Relaxed structures from a DFT study of these cases:
- an O vacancy near the interface of amorphous Al2O3 on amorphous InGaZnO4
- an O vacancy with added Cl near the interface of amorphous Al2O3 on amorphous InGaZnO4

They can include metastable forms and reference structures, such as a clean host or a free molecule. Learned potentials proposed many of the starting structures, and made any amorphous part.

A periodic cell (Al52ClGa20In20O157Zn20, charge +2, net moment 1 μB), relaxed in r2SCAN:
270
Lattice="11 0 0 0 11 0 0 0 25.6374" pbc="T T T"
Ga 8.282 3.718 0.061
O 7.606 9.436 0.233
O 0.349 9.966 0.224
In 2.6 3.979 0.436
O 5.761 7.143 0.624
Zn 3.526 0.603 0.717
Zn 6.852 0.112 0.779
O 9.02 5.24 1.108
Ga 5.711 5.272 1.077
In 3.651 7.534 1.075
In 9.466 9.158 1.073
O 5.826 3.217 1.154
O 1.479 7.775 1.168
O 3.862 5.393 1.315
In 0.054 6.207 1.274
Zn 0.06 2.978 1.56
O 9.095 3.052 1.616
O 3.385 9.861 1.594
O 0.262 1.058 1.669
O 3.03 2.271 1.65
Zn 1.509 9.699 1.829
O 0.91 4.523 2.261
O 5.798 0.322 2.417
O 8.768 10.665 2.444
Ga 5.844 2.165 2.591
O 9.653 7.551 2.551
O 6.426 5.568 2.856
Zn 8.445 5.871 2.992
Ga 10.353 0.353 3.083
O 4.34 7.737 3.083
Ga 2.869 2.113 3.455
O 0.39 9.785 3.459
In 4.283 9.934 3.5
Zn 8.905 2.953 3.575
O 1.062 6.777 3.717
O 7.245 2.112 3.768
O 4.634 2.743 3.895
Zn 4.991 4.765 3.977
Ga 1.352 4.931 4.025
Ga 10.741 8.036 3.987
O 2.911 0.433 4.133
In 7.371 10.97 4.153
O 9.384 4.639 4.274
Zn 2.892 7.184 4.255
In 6.052 7.378 4.298
O 1.678 3.076 4.416
O 10.128 1.537 4.468
O 6.023 9.44 4.511
O 3.222 5.262 4.606
O 7.945 6.959 5
Zn 1.602 10.275 4.994
O 2.963 8.915 5.087
Ga 5.694 2.509 5.537
O 6.192 4.298 5.524
O 8.781 10.14 5.475
Zn 0.15 2.999 5.667
O 10.663 8.209 5.783
O 6.578 0.984 5.929
O 0.857 4.974 5.939
In 8.297 5.056 5.977
O 5.067 6.901 6.126
In 2.792 4.145 6.446
In 9.766 0.622 6.495
O 4.134 2.423 6.619
In 8.663 8.32 6.593
Zn 0.286 6.606 6.748
O 0.825 10.835 6.682
In 3.892 8.395 6.894
O 9.712 2.705 7.009
Zn 2.716 1.004 7.086
O 1.496 2.574 7.167
O 4.13 10.507 7.294
Zn 5.672 5.483 7.356
O 9.4 6.383 7.388
O 1.771 7.766 7.536
In 6.348 10.905 7.656
O 7.421 4.502 7.797
O 7.016 8.895 7.776
Ga 0.788 9.347 7.798
O 8.408 0.504 8.139
O 4.05 4.593 8.086
In 8.075 2.635 8.522
O 10.075 9.155 8.52
Ga 4.415 2.765 8.562
O 6.072 1.934 8.652
In 0.23 3.075 8.773
Zn 8.534 5.583 9.014
O 4.184 8.418 9.017
O 3.301 1.249 9.172
Ga 3.867 10.323 9.192
O 5.926 6.193 9.261
O 1.935 9.823 9.27
O 10.91 1.15 9.493
Zn 2.289 7.764 9.51
O 9.458 3.895 9.618
In 6.28 8.228 9.628
O 1.84 3.908 9.802
O 5.684 10.451 9.814
In 9.299 0.012 9.992
Ga 9.929 8.008 10.008
Zn 1.565 0.496 10.114
O 0.45 7.044 10.118
Ga 4.649 5.301 10.22
O 8.293 7.148 10.177
O 4.54 3.433 10.405
Zn 6.114 1.339 10.573
O 8.065 1.614 10.605
O 3.136 6.43 10.677
Ga 2.865 2.9 11.065
In 1.216 5.451 11.164
O 9.734 9.418 11.248
O 2.103 1.349 11.707
In 9.246 2.961 11.721
O 0.168 3.644 11.835
O 3.337 9.314 11.822
Zn 7.429 6.328 11.851
Ga 4.191 7.503 11.939
O 5.874 8.463 11.934
O 5.328 5.912 11.954
O 5.163 1.166 12.209
O 7.912 4.51 12.202
Zn 4.996 10.28 12.325
O 2.72 4.07 12.518
O 10.075 1.186 12.795
Ga 9.754 8.874 13.025
Ga 0.899 1.138 13.093
O 8.246 7.705 13.158
Al 1.085 3.908 13.304
O 0.847 5.619 13.324
O 0.522 8.23 13.303
Ga 2.26 9.073 13.326
Zn 4.196 4.988 13.399
O 3.287 7.28 13.502
Ga 5.798 1.956 13.7
O 7.658 2.255 13.848
Al 7.381 4.093 13.829
Ga 6.649 8.401 13.777
O 5.616 3.771 13.864
O 1.454 10.664 13.967
O 6.217 10.163 14.06
O 1.16 2.515 14.288
Cl 9.685 4.152 14.511
Al 0.668 6.871 14.471
O 9.46 9.893 14.508
In 9.188 1.028 14.765
O 7.312 5.506 14.962
O 3.047 9.161 15.104
O 5.712 7.582 15.238
Al 3.603 7.453 15.341
O 5.245 1.39 15.397
O 4.089 5.65 15.381
O 10.189 7.143 15.377
O 1.907 6.667 15.677
Al 1.893 10.354 15.725
Al 6.136 10.877 15.68
O 3.016 3.366 15.895
Al 5.766 5.667 15.903
Al 8.663 6.347 15.867
Al 9.824 8.862 15.914
Al 1.332 2.475 16.113
O 7.788 0.234 16.225
Al 2.449 5.021 16.202
O 2.152 0.94 16.35
O 10.474 1.893 16.276
O 8.216 8.105 16.297
O 0.391 9.571 16.419
Al 4.543 2.701 16.454
O 0.694 4.196 16.549
Al 9.863 3.516 16.839
O 5.736 4.022 16.767
O 5.521 9.69 16.811
Al 6.554 8.172 16.93
O 8.884 5.075 17.11
O 8.089 2.721 17.229
O 3.91 7.625 17.285
O 6.593 6.343 17.398
Al 7.29 4.233 17.61
O 2.673 10.077 17.694
Al 7.903 1.072 17.791
O 2.608 5.197 17.944
Al 4.171 9.263 17.857
O 4.237 1.843 17.952
Al 0.915 9.489 18.148
Al 2.574 0.957 18.196
O 1.473 2.452 18.188
Al 2.764 6.855 18.412
Al 1.149 4.264 18.543
O 10.209 3.392 18.646
O 1.353 7.849 18.598
O 6.479 0.47 18.673
O 6.83 8.471 18.702
O 10.188 8.997 18.699
O 9.336 0.741 18.777
O 0.845 0.118 18.931
Al 10.887 1.735 18.888
O 0.071 5.636 18.958
Al 7.221 6.744 19.132
O 7.485 4.619 19.335
Al 10.681 7.337 19.342
Al 9.435 4.948 19.387
O 8.932 6.724 19.424
Al 5.068 1.397 19.48
O 4.591 9.266 19.63
Al 9.492 10.241 19.719
Al 6.411 9.902 19.804
O 3.348 0.73 19.926
O 3.511 6.721 19.997
O 1.897 4.204 20.316
O 5.982 6.322 20.331
O 5.936 2.727 20.426
O 0.445 1.837 20.614
O 7.999 10.158 20.565
Al 6.137 4.558 20.746
Al 0.987 0.108 20.814
Al 4.898 7.695 20.767
O 5.591 0.257 20.938
O 2.033 9.647 20.871
Al 2.981 5.412 21.043
Al 3.745 10.288 21.026
O 9.739 4.646 21.13
O 0.115 7.37 21.062
O 10.43 10.332 21.167
Al 1.372 2.99 21.491
O 6.266 8.687 21.466
O 4.406 4.508 21.623
Al 6.531 1.605 21.741
Al 1.663 8.095 21.805
Al 0.154 5.711 21.906
O 3.698 8.337 21.998
O 8.211 2.14 22.223
O 1.95 6.281 22.17
Al 7.643 9.502 22.159
O 7.161 4.725 22.276
Al 8.742 3.88 22.356
O 2.755 2.363 22.452
O 1.046 0.329 22.63
O 0.642 4.018 22.668
O 3.889 10.873 22.829
Al 4.172 3.298 22.892
Al 10.634 10.151 22.931
O 9.096 8.991 23.037
O 7.098 0.01 23.135
O 5.615 2.272 23.132
Al 2.504 0.828 23.342
O 0.77 8.755 23.322
O 10.203 5.971 23.374
O 5.092 6.456 23.514
Al 4.199 7.916 23.621
Al 6.614 5.718 23.653
Al 8.42 1.234 23.78
Al 5.374 10.798 23.789
Al 9.412 7.419 23.852
O 9.261 3.685 24.087
O 9.941 0.423 24.182
O 7.681 7.064 24.191
Al 0.018 4.199 24.278
O 5.445 9.087 24.251
O 4.085 3.445 24.654
O 2.898 8.064 24.773
O 2.145 0.695 25.015
Al 5.705 2.598 25.034
O 6.676 4.579 25.057
Al 1.109 8.397 25.056
O 7.529 1.92 25.179
Al 6.643 8.153 25.172
O 5.221 0.77 25.284
O 0.433 2.692 25.265
O 1.057 5.216 25.305
Al 0.395 0.839 25.44
O 10.29 7.696 25.378

A periodic cell (Al52ClGa20In20O157Zn20, charge +3), relaxed in r2SCAN:
270
Lattice="11 0 0 0 11 0 0 0 25.6374" pbc="T T T"
O 0.299 9.904 0.242
Ga 8.297 3.729 0.275
O 7.581 9.461 0.267
In 2.59 3.955 0.494
Zn 6.952 0.229 0.733
Zn 3.566 0.549 0.718
O 5.704 7.154 0.662
Ga 5.699 5.273 1.089
O 8.972 5.3 1.094
In 3.583 7.501 1.12
In 9.43 9.1 1.075
O 5.857 3.234 1.182
In 10.96 6.14 1.184
O 1.404 7.714 1.171
O 3.849 5.371 1.367
O 9.127 2.74 1.632
O 3.36 9.816 1.627
O 0.404 0.965 1.745
O 3.095 2.221 1.662
Zn 0.05 2.891 1.656
Zn 1.481 9.655 1.846
O 0.927 4.501 2.207
O 5.833 0.318 2.401
O 8.781 10.641 2.457
Ga 5.799 2.152 2.597
O 9.65 7.536 2.552
O 6.41 5.564 2.88
Zn 8.448 5.83 2.945
Ga 10.361 0.317 3.098
O 4.322 7.701 3.117
Ga 2.856 2.067 3.458
Zn 8.874 2.9 3.533
O 0.392 9.743 3.491
In 4.289 9.911 3.51
O 7.164 2.161 3.844
O 1.072 6.749 3.764
O 4.603 2.747 3.91
Zn 4.965 4.75 3.963
Ga 1.341 4.904 3.996
Ga 10.737 8 3.985
In 7.371 10.963 4.14
O 2.943 0.416 4.202
O 9.381 4.591 4.239
Zn 2.893 7.153 4.306
In 6.067 7.356 4.295
O 1.629 3.045 4.357
O 10.105 1.503 4.483
O 6.035 9.415 4.495
O 3.205 5.227 4.613
O 7.953 6.936 5.018
Zn 1.603 10.24 4.999
O 2.972 8.89 5.105
Ga 5.722 2.483 5.506
O 8.77 10.118 5.477
Zn 0.143 2.961 5.645
O 6.17 4.31 5.561
O 10.658 8.178 5.789
O 6.575 0.946 5.936
O 0.848 4.937 5.938
In 8.35 5.04 5.956
O 5.056 6.875 6.121
In 2.788 4.125 6.447
In 9.765 0.595 6.495
O 4.155 2.422 6.614
In 8.663 8.305 6.592
Zn 0.306 6.585 6.736
O 0.822 10.814 6.681
In 3.904 8.376 6.913
Zn 2.743 0.981 7.04
O 9.716 2.694 7.01
O 1.505 2.542 7.141
Zn 5.692 5.439 7.309
O 4.137 10.485 7.293
O 9.417 6.356 7.391
O 1.777 7.75 7.539
In 6.357 10.884 7.662
O 7.444 4.495 7.771
O 7.013 8.871 7.772
Ga 0.788 9.331 7.796
O 8.415 0.486 8.146
O 4.057 4.589 8.09
In 8.086 2.614 8.519
Ga 4.421 2.74 8.55
O 10.074 9.142 8.515
O 6.086 1.93 8.647
In 0.233 3.069 8.741
Zn 8.537 5.574 9.003
O 4.191 8.408 9.04
O 3.306 1.235 9.156
O 5.921 6.175 9.187
Ga 3.87 10.318 9.189
O 1.936 9.813 9.271
O 10.907 1.16 9.498
Zn 2.277 7.766 9.513
O 9.457 3.896 9.607
In 6.289 8.221 9.626
O 1.835 3.902 9.787
O 5.689 10.449 9.811
In 9.305 0.013 10.003
Ga 9.923 8.005 10.002
Zn 1.571 0.505 10.086
Ga 4.621 5.289 10.147
O 0.443 7.042 10.121
O 8.284 7.137 10.165
O 4.538 3.423 10.386
Zn 6.118 1.338 10.567
O 8.068 1.618 10.604
O 3.133 6.422 10.658
Ga 2.87 2.901 11.059
In 1.212 5.449 11.154
O 9.73 9.409 11.246
O 2.105 1.351 11.69
In 9.253 2.968 11.709
O 0.177 3.65 11.834
O 3.344 9.301 11.826
O 5.354 5.914 11.869
Zn 7.443 6.334 11.851
Ga 4.205 7.507 11.901
O 5.887 8.467 11.921
O 5.161 1.174 12.2
O 7.938 4.526 12.205
Zn 5.006 10.285 12.326
O 2.735 4.08 12.505
O 10.075 1.193 12.783
Ga 9.76 8.875 13.024
Ga 0.901 1.149 13.074
O 8.253 7.707 13.159
Al 1.107 3.917 13.298
O 0.859 5.625 13.324
O 0.534 8.229 13.302
Ga 2.252 9.084 13.309
Zn 4.198 5.05 13.374
O 3.352 7.226 13.487
Ga 5.791 1.99 13.677
O 7.653 2.278 13.844
O 5.617 3.815 13.832
Al 7.394 4.112 13.827
Ga 6.657 8.41 13.773
O 1.461 10.676 13.95
O 6.221 10.169 14.053
O 1.166 2.52 14.274
Cl 9.692 4.166 14.519
Al 0.671 6.873 14.476
O 9.466 9.9 14.501
In 9.19 1.038 14.748
O 7.329 5.517 14.972
O 3.049 9.152 15.067
O 5.722 7.591 15.236
Al 3.621 7.456 15.332
O 5.249 1.412 15.373
O 4.1 5.657 15.397
O 10.197 7.156 15.386
O 1.921 6.678 15.671
Al 1.911 10.367 15.705
Al 6.141 10.899 15.668
O 3.021 3.379 15.883
Al 5.777 5.684 15.9
Al 8.671 6.365 15.88
Al 9.832 8.88 15.914
Al 1.341 2.484 16.094
O 7.794 0.259 16.21
Al 2.464 5.032 16.199
O 2.172 0.955 16.331
O 10.483 1.9 16.261
O 8.224 8.123 16.304
Al 4.554 2.719 16.434
O 0.407 9.588 16.399
O 0.704 4.209 16.541
O 5.749 4.035 16.75
Al 9.868 3.521 16.818
O 5.527 9.709 16.803
Al 6.559 8.19 16.93
O 8.904 5.097 17.137
O 8.103 2.748 17.229
O 3.914 7.644 17.284
O 6.599 6.358 17.397
Al 7.287 4.255 17.608
O 2.69 10.099 17.674
Al 7.917 1.093 17.778
O 4.266 1.874 17.938
O 2.607 5.209 17.947
Al 4.182 9.28 17.857
Al 0.926 9.519 18.123
Al 2.602 0.988 18.176
O 1.485 2.46 18.173
Al 2.762 6.872 18.399
Al 1.146 4.262 18.522
O 10.242 3.412 18.618
O 1.356 7.881 18.593
O 6.494 0.501 18.655
O 6.809 8.484 18.707
O 10.186 9.024 18.667
O 9.348 0.757 18.767
O 0.859 0.126 18.925
Al 10.899 1.742 18.876
O 0.081 5.671 18.928
Al 7.202 6.754 19.142
O 7.476 4.671 19.328
Al 9.422 4.964 19.319
Al 10.678 7.375 19.298
O 8.938 6.756 19.405
Al 5.109 1.467 19.478
O 4.575 9.297 19.639
Al 9.49 10.256 19.711
Al 6.404 9.936 19.797
O 3.34 0.82 19.907
O 3.481 6.738 19.999
O 1.857 4.213 20.324
O 5.963 6.35 20.353
O 5.97 2.763 20.466
O 0.441 1.835 20.603
O 7.996 10.169 20.555
Al 0.999 0.108 20.804
Al 6.152 4.582 20.789
Al 4.869 7.728 20.785
O 5.576 0.307 20.895
O 2.101 9.686 20.888
O 9.765 4.643 21.03
Al 2.957 5.418 21.031
O 0.134 7.382 21.034
Al 3.791 10.428 20.98
O 10.452 10.302 21.15
Al 1.344 2.986 21.501
O 6.222 8.738 21.483
O 4.377 4.54 21.646
Al 6.585 1.616 21.826
Al 1.708 8.136 21.825
Al 0.066 5.692 21.893
O 1.845 6.253 22.144
O 3.644 8.209 22.058
Al 7.601 9.585 22.174
O 8.248 2.292 22.261
O 7.176 4.82 22.31
Al 8.822 4.103 22.429
O 2.718 2.4 22.51
O 1.041 0.349 22.614
O 0.526 3.982 22.675
O 3.9 10.891 22.796
Al 4.154 3.335 22.933
Al 10.611 10.182 22.936
O 9.062 9.038 23.038
O 7.014 0.082 23.053
O 5.617 2.359 23.15
O 9.82 5.907 23.164
Al 2.505 0.813 23.349
O 0.76 8.769 23.304
O 5.03 6.404 23.633
Al 6.593 5.736 23.72
Al 4.172 7.893 23.686
Al 9.294 7.43 23.813
Al 5.373 10.808 23.791
Al 8.673 1.637 23.876
O 9.999 0.495 24.212
O 9.319 3.498 24.193
O 7.592 7.131 24.226
O 5.391 9.099 24.284
Al 0.1 3.934 24.351
O 4.073 3.468 24.698
O 2.847 8.026 24.804
O 2.174 0.542 25.014
Al 5.72 2.626 25.039
O 6.708 4.581 25.096
Al 1.062 8.365 25.05
O 7.522 1.937 25.221
O 1.004 5.15 25.234
Al 6.586 8.2 25.235
O 5.219 0.796 25.274
O 10.27 7.649 25.285
O 0.588 2.575 25.358
Al 0.455 0.741 25.509

A periodic cell (Al52ClGa20In20O157Zn20, net moment 1 μB), relaxed in r2SCAN:
270
Lattice="11 0 0 0 11 0 0 0 25.6374" pbc="T T T"
O 7.586 9.479 0.234
O 0.302 9.921 0.227
Ga 8.301 3.754 0.318
In 2.577 3.965 0.485
O 5.703 7.172 0.633
Zn 6.99 0.26 0.728
Zn 3.577 0.561 0.716
Ga 5.701 5.296 1.075
O 8.958 5.343 1.081
In 3.586 7.517 1.099
O 1.403 7.726 1.148
In 9.43 9.106 1.06
O 5.868 3.245 1.17
In 10.945 6.155 1.189
O 3.847 5.387 1.324
O 3.104 2.237 1.646
O 9.106 2.678 1.607
O 3.352 9.825 1.604
O 0.417 0.981 1.739
Zn 0.012 2.911 1.656
Zn 1.474 9.661 1.842
O 0.935 4.506 2.186
O 5.822 0.321 2.365
O 8.774 10.646 2.426
O 9.649 7.562 2.544
Ga 5.791 2.154 2.582
O 6.402 5.574 2.855
Zn 8.445 5.84 2.945
Ga 10.348 0.335 3.073
O 4.302 7.713 3.096
Ga 2.845 2.077 3.44
Zn 8.858 2.921 3.503
O 0.383 9.759 3.48
In 4.274 9.911 3.497
O 1.056 6.756 3.735
O 7.161 2.145 3.82
O 4.593 2.742 3.893
Zn 4.975 4.751 3.967
Ga 1.339 4.912 3.981
Ga 10.732 8.015 3.986
In 7.362 10.965 4.123
O 2.926 0.419 4.167
O 9.379 4.594 4.244
O 1.609 3.047 4.333
Zn 2.878 7.162 4.3
In 6.048 7.355 4.283
O 10.092 1.506 4.465
O 6.026 9.418 4.468
O 3.201 5.229 4.596
O 7.944 6.936 4.991
Zn 1.592 10.257 4.997
O 2.96 8.905 5.106
Ga 5.721 2.494 5.493
O 6.176 4.3 5.524
O 8.758 10.11 5.453
Zn 0.118 2.988 5.625
O 10.663 8.194 5.79
O 6.544 0.937 5.915
O 0.846 4.944 5.918
In 8.298 5.029 5.951
O 5.051 6.89 6.115
In 2.786 4.139 6.44
In 9.752 0.595 6.465
O 4.147 2.425 6.603
In 8.646 8.296 6.575
Zn 0.282 6.577 6.736
O 0.812 10.819 6.686
In 3.891 8.383 6.911
Zn 2.73 0.993 7.044
O 9.713 2.691 7.005
O 1.498 2.549 7.122
Zn 5.673 5.465 7.333
O 4.119 10.504 7.315
O 9.397 6.364 7.378
O 1.767 7.737 7.546
In 6.334 10.895 7.658
O 7.419 4.486 7.787
O 6.998 8.888 7.771
Ga 0.773 9.317 7.78
O 8.396 0.495 8.119
O 4.043 4.591 8.092
In 8.075 2.624 8.509
Ga 4.418 2.756 8.535
O 10.066 9.141 8.532
O 6.068 1.915 8.642
In 0.225 3.058 8.724
Zn 8.534 5.573 8.996
O 4.178 8.413 9.037
O 3.284 1.268 9.191
O 5.927 6.185 9.248
Ga 3.845 10.323 9.209
O 1.92 9.815 9.265
Zn 2.281 7.759 9.517
O 10.866 1.181 9.556
O 9.463 3.891 9.614
In 6.285 8.22 9.625
O 1.831 3.875 9.79
O 5.645 10.454 9.87
Ga 9.928 7.994 10.018
In 9.267 10.977 9.969
Zn 1.525 0.486 10.095
O 0.457 7.039 10.146
Ga 4.645 5.288 10.19
O 8.294 7.126 10.188
O 4.559 3.417 10.392
Zn 6.1 1.368 10.571
O 8.051 1.608 10.603
O 3.135 6.409 10.678
Ga 2.879 2.854 11.022
In 1.216 5.42 11.145
O 9.753 9.403 11.264
O 2.096 1.323 11.699
In 9.264 2.951 11.675
Zn 7.431 6.307 11.845
O 3.333 9.298 11.815
O 0.174 3.65 11.857
O 5.331 5.899 11.942
Ga 4.19 7.488 11.932
O 5.872 8.451 11.958
O 5.154 1.171 12.22
O 7.927 4.492 12.215
Zn 5.019 10.277 12.242
O 2.75 4.027 12.493
O 10.077 1.194 12.811
Ga 9.761 8.853 13.029
Ga 0.901 1.128 13.086
O 8.249 7.688 13.178
Al 1.135 3.89 13.297
O 0.536 8.218 13.325
Ga 2.272 9.068 13.327
Zn 4.211 4.967 13.373
O 0.905 5.597 13.354
O 3.299 7.283 13.509
Ga 5.802 1.943 13.709
Al 7.395 4.077 13.838
Ga 6.648 8.406 13.772
O 7.656 2.244 13.881
O 5.627 3.763 13.877
O 1.464 10.66 13.972
O 6.243 10.171 14.065
O 1.176 2.502 14.288
Cl 9.69 4.157 14.521
Al 0.687 6.859 14.483
O 9.474 9.882 14.513
In 9.198 1.018 14.761
O 7.321 5.497 14.973
O 3.063 9.164 15.111
O 5.719 7.58 15.244
Al 3.615 7.455 15.341
O 5.252 1.386 15.413
O 4.094 5.649 15.376
O 10.204 7.135 15.39
O 1.921 6.679 15.698
Al 1.91 10.36 15.725
Al 6.153 10.876 15.683
O 3.03 3.369 15.895
Al 5.77 5.671 15.897
Al 8.671 6.348 15.868
Al 9.839 8.858 15.919
Al 1.345 2.479 16.108
O 7.805 0.234 16.231
Al 2.461 5.024 16.202
O 10.486 1.892 16.274
O 8.228 8.103 16.306
O 2.17 0.948 16.351
O 0.405 9.579 16.418
Al 4.554 2.703 16.459
O 0.71 4.202 16.527
Al 9.87 3.519 16.814
O 5.738 4.028 16.768
O 5.527 9.689 16.809
Al 6.56 8.172 16.931
O 8.893 5.083 17.124
O 8.093 2.735 17.225
O 3.916 7.625 17.296
O 6.594 6.345 17.396
Al 7.286 4.246 17.61
O 2.688 10.091 17.696
Al 7.911 1.085 17.789
O 2.614 5.199 17.949
Al 4.178 9.265 17.858
O 4.253 1.868 17.968
Al 0.927 9.509 18.147
Al 2.59 0.979 18.201
O 1.486 2.468 18.179
Al 2.759 6.86 18.416
Al 1.138 4.278 18.533
O 10.233 3.408 18.611
O 1.359 7.873 18.595
O 6.484 0.489 18.654
O 6.813 8.475 18.702
O 10.193 9.022 18.69
O 9.345 0.758 18.773
O 0.854 0.136 18.92
Al 10.895 1.748 18.874
O 0.068 5.674 18.882
Al 7.207 6.745 19.141
O 7.479 4.653 19.327
Al 9.435 4.975 19.314
Al 10.678 7.359 19.323
O 8.927 6.751 19.399
Al 5.098 1.436 19.504
O 4.576 9.278 19.631
Al 9.49 10.258 19.72
Al 6.399 9.918 19.802
O 3.329 0.781 19.931
O 3.474 6.735 20.018
O 1.851 4.233 20.336
O 5.957 6.331 20.333
O 5.98 2.739 20.465
O 7.991 10.175 20.549
O 0.445 1.85 20.596
Al 0.996 0.123 20.807
Al 6.152 4.566 20.783
Al 4.88 7.71 20.787
O 5.574 0.283 20.899
O 2.05 9.67 20.865
O 9.787 4.644 21.021
O 0.117 7.388 21.043
Al 3.76 10.351 21.008
Al 2.951 5.428 21.069
O 10.434 10.352 21.161
Al 1.335 3.004 21.502
O 6.248 8.713 21.459
O 4.383 4.521 21.623
Al 6.599 1.603 21.831
Al 1.663 8.116 21.806
Al 0.091 5.725 21.883
O 3.663 8.308 22.021
O 1.881 6.264 22.2
Al 7.601 9.585 22.169
O 8.257 2.306 22.265
O 7.18 4.828 22.299
Al 8.841 4.145 22.428
O 2.714 2.415 22.503
O 1.047 0.364 22.612
O 0.526 3.993 22.682
O 3.891 10.909 22.801
Al 4.158 3.336 22.921
Al 10.613 10.2 22.938
O 6.999 0.075 23.034
O 9.064 9.051 23.035
O 5.619 2.36 23.138
O 9.815 5.903 23.155
Al 2.503 0.835 23.348
O 0.757 8.787 23.299
O 5.029 6.437 23.536
Al 4.166 7.915 23.65
Al 6.577 5.753 23.699
Al 9.296 7.434 23.799
Al 5.368 10.825 23.788
Al 8.707 1.696 23.888
O 10.007 0.523 24.212
O 9.323 3.518 24.198
O 7.586 7.146 24.199
O 5.388 9.113 24.265
Al 0.098 3.964 24.353
O 4.073 3.478 24.683
O 2.85 8.045 24.78
O 2.178 0.569 25.012
Al 5.728 2.644 25.029
Al 1.062 8.375 25.037
O 6.697 4.595 25.075
O 7.516 1.949 25.198
O 0.998 5.18 25.23
Al 6.585 8.216 25.215
O 5.218 0.814 25.263
O 10.27 7.664 25.266
O 0.594 2.6 25.353
Al 0.463 0.763 25.515
